Relaxed structures from a DFT study of the aqueous equilibrium [Bi(NH3)3(H2O)3]³⁺ + NH3 + H2O ⇌ [Bi(NH3)4(H2O)4]³⁺

They can include metastable forms and fragments. Learned potentials proposed many of the starting structures.

A dissolved species (1 Bi, 18 H, 4 N and 3 O atoms, charge +3, singlet), relaxed in B3LYP-D4 in a continuum of water:
26
pbc="F F F"
Bi 0.168 -0.359 0.152
N -0.553 1.889 -0.104
H -1.008 2.071 -1.005
H -1.212 2.146 0.638
H 0.252 2.521 -0.031
N 1.804 0.472 -1.596
H 1.402 1.094 -2.304
H 2.557 0.983 -1.128
H 2.233 -0.316 -2.091
N -0.912 -0.769 -1.954
H -0.25 -1.198 -2.609
H -1.701 -1.416 -1.859
H -1.267 0.085 -2.396
N -2.208 -0.637 0.776
H -2.855 -0.084 0.206
H -2.343 -0.358 1.752
H -2.49 -1.618 0.693
O -0.132 0.622 2.663
O 0.126 -3.002 -0.258
O 2.274 1.159 1.48
H -0.192 -0.076 3.334
H 0.793 0.939 2.697
H -0.762 -3.392 -0.211
H 0.633 -3.456 0.435
H 2.534 2.023 1.123
H 3.106 0.675 1.599

A dissolved species (1 Bi, 20 H, 4 N and 4 O atoms, charge +3, singlet), relaxed in B3LYP-D4 in a continuum of water:
29
pbc="F F F"
Bi 0.15 -0.13 0.051
N -1.025 1.913 0.954
H -0.445 2.441 1.612
H -1.869 1.621 1.454
H -1.317 2.559 0.215
N -0.26 0.613 -2.202
H -0.962 0.008 -2.638
H 0.583 0.586 -2.784
H -0.621 1.572 -2.223
N 2.196 -1.302 -0.851
H 3.047 -1.038 -0.344
H 2.361 -1.115 -1.844
H 2.08 -2.313 -0.747
N 1.773 1.659 -0.208
H 2.321 1.75 0.653
H 1.336 2.568 -0.389
H 2.435 1.487 -0.971
O -1.736 -1.219 2.076
O -0.654 -2.454 -1.106
O -2.565 -0.448 -0.445
O 1.581 -0.102 2.266
H -1.83 -0.758 2.924
H -0.258 -2.682 -1.962
H 1.529 -0.973 2.694
H -2.715 -0.714 0.484
H -1.647 -2.156 2.309
H -3.112 0.34 -0.585
H -1.578 -2.226 -1.306
H 1.202 0.513 2.915

A dissolved species (1 Bi, 14 H, 4 N and 1 O atoms, charge +3, singlet), relaxed in B3LYP-D4 in a continuum of water:
20
pbc="F F F"
Bi -0.172 -0.901 -0.027
N 2.071 -0.428 0.672
H 2.25 -0.821 1.602
H 2.743 -0.853 0.024
H 2.278 0.576 0.715
N -0.547 1.4 0.021
H -1.394 1.606 0.563
H 0.23 1.915 0.451
H -0.688 1.78 -0.922
N -0.564 -0.46 2.395
H -0.063 0.354 2.766
H -0.273 -1.276 2.942
H -1.562 -0.314 2.575
N 0.821 -0.235 -2.185
H 1.42 -0.99 -2.533
H 1.392 0.616 -2.145
H 0.086 -0.082 -2.883
O -2.528 -0.502 -1
H -2.535 -0.032 -1.852
H -2.965 -1.352 -1.178

A dissolved species (1 Bi, 12 H and 4 N atoms, charge +3, singlet), relaxed in B3LYP-D4 in a continuum of water:
17
pbc="F F F"
Bi 1.145 -0.243 -0.268
N -0.742 0.055 -1.61
H -1.57 0.289 -1.047
H -0.952 -0.798 -2.141
H -0.594 0.816 -2.284
N 0.05 0.089 1.77
H 0.128 -0.742 2.367
H 0.459 0.881 2.279
H -0.949 0.285 1.631
N -0.007 -2.389 0.028
H -1.002 -2.307 0.265
H 0.062 -2.946 -0.83
H 0.446 -2.926 0.776
N 0.895 2.203 -0.235
H -0.054 2.531 -0.023
H 1.525 2.609 0.465
H 1.16 2.593 -1.145

A dissolved species (1 Bi, 20 H, 4 N and 4 O atoms, charge +3, singlet), relaxed in B3LYP-D4 in a continuum of water:
29
pbc="F F F"
Bi -0.059 0.207 -0.088
N -1.422 -1.774 0.671
H -1.067 -2.24 1.511
H -2.389 -1.497 0.862
H -1.447 -2.47 -0.079
N -0.606 0.664 2.226
H -0.392 1.632 2.482
H -0.103 0.055 2.879
H -1.608 0.523 2.388
N 1.689 -1.227 0.765
H 1.85 -1.105 1.769
H 1.476 -2.216 0.605
H 2.571 -1.023 0.285
N 1.708 1.854 0.625
H 2.504 1.82 -0.018
H 2.075 1.704 1.57
H 1.335 2.807 0.593
O -1.515 2.434 -0.044
O 0.271 -1.86 -2.019
O 1.644 0.514 -2.227
O -2.235 0.096 -1.842
H -1.736 2.697 -0.952
H -1.061 3.204 0.335
H -0.546 -2.05 -2.507
H 0.605 -2.727 -1.739
H 1.45 -0.393 -2.535
H 2.594 0.522 -2.032
H -2.614 -0.79 -1.961
H -2.974 0.639 -1.526

A dissolved species with 12 outer waters (1 Bi, 44 H, 4 N and 16 O atoms, charge +3, singlet), relaxed in B3LYP-D4 in a continuum of water:
65
pbc="F F F"
Bi 0.153 -0.451 -0.138
N -1.216 1.615 0.044
H -1.086 1.99 0.992
H -2.207 1.398 -0.071
H -0.984 2.348 -0.63
N -0.014 0.104 -2.46
H 0.194 -0.729 -3.027
H 0.63 0.859 -2.725
H -0.964 0.42 -2.681
N 2.266 -1.483 -1.085
H 3.081 -1.287 -0.494
H 2.491 -1.174 -2.034
H 2.147 -2.498 -1.12
N 1.712 1.357 -0.023
H 2.679 1.028 0.025
H 1.541 1.903 0.826
H 1.619 1.987 -0.836
O -1.504 -0.521 2.23
O -0.462 -3.062 -1.261
O -2.437 -1.239 -1.068
O 1.68 -0.816 2.049
H -1.204 0.309 2.671
H -0.075 -3.003 -2.164
H 1.189 -1.516 2.542
H -3.059 -1.12 -0.314
H -1.064 -1.275 2.68
H -2.703 -0.564 -1.728
H -1.347 -2.642 -1.32
H 1.708 -0.026 2.644
O 4.235 -0.614 1.153
H 4.892 -1.222 1.524
H 3.376 -0.85 1.58
O -1.503 3.353 -2.718
H -2.053 2.537 -2.789
H -1.777 3.916 -3.457
O 1.181 2.846 -2.486
H 0.235 3.106 -2.611
H 1.706 3.531 -2.924
O -4.65 1.49 -0.532
H -4.443 0.802 0.144
H -4.557 2.339 -0.074
O -0.006 -2.696 3.066
H 0.046 -3.17 3.909
H 0.059 -3.382 2.349
O 2.002 1.503 3.474
H 2.233 1.434 4.413
H 2.837 1.778 3.01
O 4.314 1.968 2.134
H 4.382 1.071 1.725
H 4.245 2.583 1.388
O -3.935 -0.587 1.138
H -3.101 -0.573 1.68
H -4.567 -1.148 1.612
O 0.626 -2.566 -3.753
H 0.17 -2.918 -4.534
H 1.558 -2.806 -3.877
O -0.647 1.968 2.991
H 0.317 1.911 3.189
H -1.039 2.457 3.73
O -3.026 1.015 -2.652
H -3.567 0.876 -3.444
H -3.664 1.257 -1.929
O 0.219 -4.425 0.999
H 1.132 -4.733 0.901
H 0.009 -3.962 0.151

A dissolved species with 12 outer waters (1 Bi, 42 H, 4 N and 15 O atoms, charge +3, singlet), relaxed in B3LYP-D4 in a continuum of water:
62
pbc="F F F"
Bi 0.362 -0.783 -0.305
N 0.502 1.531 -0.726
H 0.267 1.737 -1.71
H -0.133 2.072 -0.122
H 1.456 1.879 -0.553
N 1.937 -0.836 -2.315
H 1.816 -0.086 -3.001
H 2.915 -0.828 -2.017
H 1.762 -1.726 -2.794
N -1.113 -0.716 -2.154
H -0.96 -1.574 -2.696
H -2.109 -0.674 -1.893
H -0.908 0.09 -2.764
N -1.681 -0.187 0.93
H -1.89 0.815 0.899
H -1.555 -0.443 1.913
H -2.495 -0.696 0.579
O 1.296 0.136 2.014
O -0.766 -3.153 -0.362
O 3.828 0.912 1.533
H 1.268 -0.675 2.579
H 2.252 0.391 1.908
H -1.758 -3.126 -0.328
H -0.463 -3.601 0.472
H 3.631 1.723 0.999
H 4.328 1.225 2.301
O 0.079 -4.236 1.962
H 0.348 -3.485 2.546
H 0.871 -4.787 1.873
O 3.019 2.977 -0.019
H 2.417 3.659 0.379
H 3.602 3.453 -0.628
O 1.203 4.657 1.123
H 1.042 5.482 0.64
H 0.337 4.182 1.121
O 1.913 1.126 -5.208
H 2.782 1.352 -4.839
H 1.987 0.189 -5.448
O -0.228 1.701 -3.574
H -0.776 2.364 -4.019
H 0.528 1.524 -4.183
O -0.418 1.677 3.404
H 0.302 1.192 2.919
H 0.033 2.219 4.069
O -4.039 -0.586 -1.513
H -4.393 0.111 -0.938
H -4.639 -0.613 -2.275
O -3.474 -3.039 -0.367
H -3.882 -3.081 0.511
H -3.754 -2.172 -0.742
O 0.746 -2.073 3.524
H -0.055 -1.649 3.933
H 1.323 -2.308 4.267
O 0.231 -3.436 -2.932
H -0.008 -4.266 -3.369
H -0.109 -3.521 -2.013
O -1.106 3.123 1.204
H -1.965 3.565 1.263
H -0.974 2.658 2.068
O -1.358 -0.682 4.528
H -1.138 0.21 4.166
H -2.239 -0.892 4.181
